Relaxed structures: AlAs0.25Sb0.75/Hg0.25Zn0.75Te on GaAs0.125Sb0.875(110)

Each layer is strained to the substrate's lattice, and an alloy is one quasirandom cell.

Bulk AlAs0.25Sb0.75, strained in its (110) plane (16 Al, 4 As and 12 Sb atoms), relaxed in r2SCAN+rVV10:
32
Lattice="8.5588 0 0 0 12.104 0 0 0 8.5301" pbc="T T T"
As 2.121 4.509 1.095
Sb 6.434 4.515 1.087
Al 0.119 5.985 1.068
Al 4.156 5.964 1.084
As 2.115 10.618 1.083
Sb 6.438 10.634 1.082
Al 4.165 12.017 1.073
Al 0.11 0.003 1.163
Al 2.048 3.014 3.101
As 0.068 1.481 3.178
Sb 4.239 1.495 3.182
Al 6.538 2.88 3.189
Sb 0.057 7.597 3.176
Sb 4.217 7.597 3.177
Al 6.417 9.053 3.182
Al 2.136 9.252 3.198
Al 0.124 0.026 5.227
Sb 2.124 4.503 5.315
Sb 6.437 4.507 5.306
Al 0.02 6.079 5.332
Al 4.261 6.054 5.317
As 2.115 10.621 5.312
Sb 6.437 10.63 5.314
Al 4.152 12.042 5.323
Sb 0.055 1.481 7.476
Sb 4.222 1.486 7.48
Al 6.423 2.969 7.467
Sb 0.056 7.597 7.489
Sb 4.22 7.596 7.487
Al 6.431 9.079 7.48
Al 2.12 9.271 7.463
Al 2.132 3.11 7.574

Bulk Hg0.25Zn0.75Te, strained in its (110) plane (4 Hg, 16 Te and 12 Zn atoms), relaxed in r2SCAN+rVV10:
32
Lattice="8.5588 0 0 0 12.104 0 0 0 8.9345" pbc="T T T"
Hg 8.511 0.065 1.037
Te 2.143 4.601 1.006
Te 6.417 4.572 1.004
Te 2.217 10.553 1.003
Zn 4.295 6.09 1.063
Zn 8.544 6.088 1.066
Te 6.332 10.442 1.114
Zn 4.308 12.081 1.055
Te 4.275 1.276 3.343
Te 4.372 7.426 3.347
Te 8.468 7.434 3.347
Hg 2.187 3.121 3.37
Hg 6.372 3.106 3.377
Hg 2.144 9.106 3.383
Zn 6.413 9.055 3.365
Te 0.004 1.401 3.467
Zn 4.292 6.132 5.628
Zn 8.543 6.105 5.632
Te 6.419 10.517 5.595
Zn 4.309 12.081 5.634
Zn 8.527 12.074 5.638
Te 2.157 4.645 5.697
Te 6.399 4.619 5.709
Te 2.138 10.626 5.72
Te 8.555 1.624 7.68
Te 4.299 1.497 7.814
Zn 2.186 3.067 7.801
Zn 6.388 3.066 7.805
Te 4.282 7.574 7.813
Te 8.558 7.582 7.82
Zn 2.146 9.065 7.813
Zn 6.415 9.077 7.808

A superlattice of the two layers (32 Al, 8 As, 8 Hg, 24 Sb, 32 Te and 24 Zn atoms), relaxed in r2SCAN:
128
Lattice="8.5588 0 0 0 12.104 0 0 0 34.9293" pbc="T T T"
Al 0.106 5.993 1.045
Sb 6.438 10.677 0.973
Al 4.173 12.056 1.026
As 2.113 4.545 1.052
Sb 6.433 4.542 1.059
Al 4.16 5.953 1.092
As 2.112 10.698 1.124
Al 0.093 0.04 1.169
As 0.064 1.555 3.143
Sb 4.241 1.567 3.114
Al 2.045 3.086 3.065
Sb 0.056 7.678 3.103
Sb 4.215 7.677 3.114
Al 6.415 9.14 3.109
Al 6.538 2.951 3.169
Al 2.136 9.337 3.203
Al 0.118 0.091 5.182
Al 4.154 0.009 5.266
Sb 2.124 4.58 5.271
Sb 6.436 4.584 5.273
Al 4.262 6.129 5.255
Al 0.017 6.156 5.269
As 2.115 10.698 5.301
Sb 6.434 10.692 5.265
Sb 0.05 1.561 7.413
Sb 4.225 1.557 7.429
Al 6.419 3.048 7.427
Sb 0.056 7.666 7.438
Sb 4.223 7.665 7.428
Al 6.431 9.148 7.439
Al 2.123 9.336 7.423
Al 2.134 3.182 7.524
As 2.115 10.696 9.546
Al 0.107 0.072 9.611
As 2.122 4.586 9.569
Sb 6.433 4.591 9.574
Al 4.157 6.039 9.558
Al 0.118 6.061 9.558
Sb 6.439 10.698 9.581
Al 4.168 12.088 9.559
As 0.072 1.552 11.61
Al 2.05 3.088 11.566
Sb 4.215 7.683 11.64
Al 2.135 9.334 11.645
Sb 4.238 1.563 11.677
Al 6.541 2.937 11.655
Sb 0.068 7.661 11.682
Al 6.426 9.12 11.692
Al 0.115 0.098 13.645
Sb 6.431 4.597 13.742
As 2.122 10.712 13.739
Al 4.165 0.026 13.84
Sb 2.134 4.582 13.774
Al 4.27 6.127 13.766
Sb 6.439 10.714 13.827
Al 0.014 6.15 13.857
Al 2.144 9.2 15.742
Sb 0.015 1.652 15.796
Al 6.375 3.077 15.89
Sb 4.259 7.623 15.941
Al 2.195 3.091 15.96
Sb 0.028 7.651 16.023
Al 6.419 9.123 15.961
Sb 4.279 1.492 16.062
Hg 8.496 0.094 17.979
Te 2.208 10.509 18.046
Te 2.146 4.59 18.148
Te 6.421 4.569 18.084
Zn 0.002 6.136 18.127
Zn 4.285 6.146 18.082
Zn 4.306 12.061 18.149
Te 6.339 10.401 18.284
Hg 6.396 3.015 20.437
Hg 2.147 9.002 20.432
Te 4.282 1.204 20.466
Te 0 1.279 20.529
Hg 2.168 3.006 20.477
Te 4.377 7.335 20.458
Te 8.465 7.348 20.481
Zn 6.414 8.958 20.515
Zn 4.292 6.029 22.737
Te 6.419 10.455 22.71
Zn 4.304 12.014 22.747
Zn 8.534 12.008 22.739
Te 2.152 4.548 22.803
Te 6.406 4.519 22.793
Zn 8.545 6.016 22.757
Te 2.14 10.542 22.785
Te 0 1.519 24.816
Te 4.296 1.414 24.928
Zn 2.18 2.974 24.909
Zn 6.397 2.969 24.898
Te 0 7.51 24.929
Te 4.28 7.491 24.916
Zn 2.147 8.999 24.901
Zn 6.412 9.002 24.907
Te 6.42 4.494 27.033
Te 2.141 4.515 27.054
Zn 4.292 6.012 27.107
Zn 8.548 6.014 27.105
Te 6.329 10.366 27.149
Te 2.221 10.459 27.063
Zn 4.304 12.005 27.103
Hg 8.521 12.086 27.144
Te 4.281 1.215 29.373
Hg 2.181 3.044 29.431
Hg 6.375 3.059 29.427
Te 4.375 7.329 29.406
Te 8.466 7.358 29.379
Zn 6.408 8.968 29.387
Hg 2.153 9.016 29.464
Te 8.554 1.326 29.578
Zn 8.543 6.021 31.647
Te 6.411 10.423 31.608
Zn 4.298 11.995 31.639
Zn 4.28 6.056 31.704
Zn 8.536 11.967 31.743
Te 6.401 4.529 31.792
Te 2.145 4.564 31.768
Te 2.146 10.523 31.822
Te 4.238 1.486 33.768
Te 0.043 7.552 33.817
Te 0.037 1.488 33.853
Zn 6.415 2.99 33.934
Te 4.232 7.559 33.882
Zn 6.428 9.066 33.885
Zn 2.138 3.134 33.988
Zn 2.124 9.197 34.116
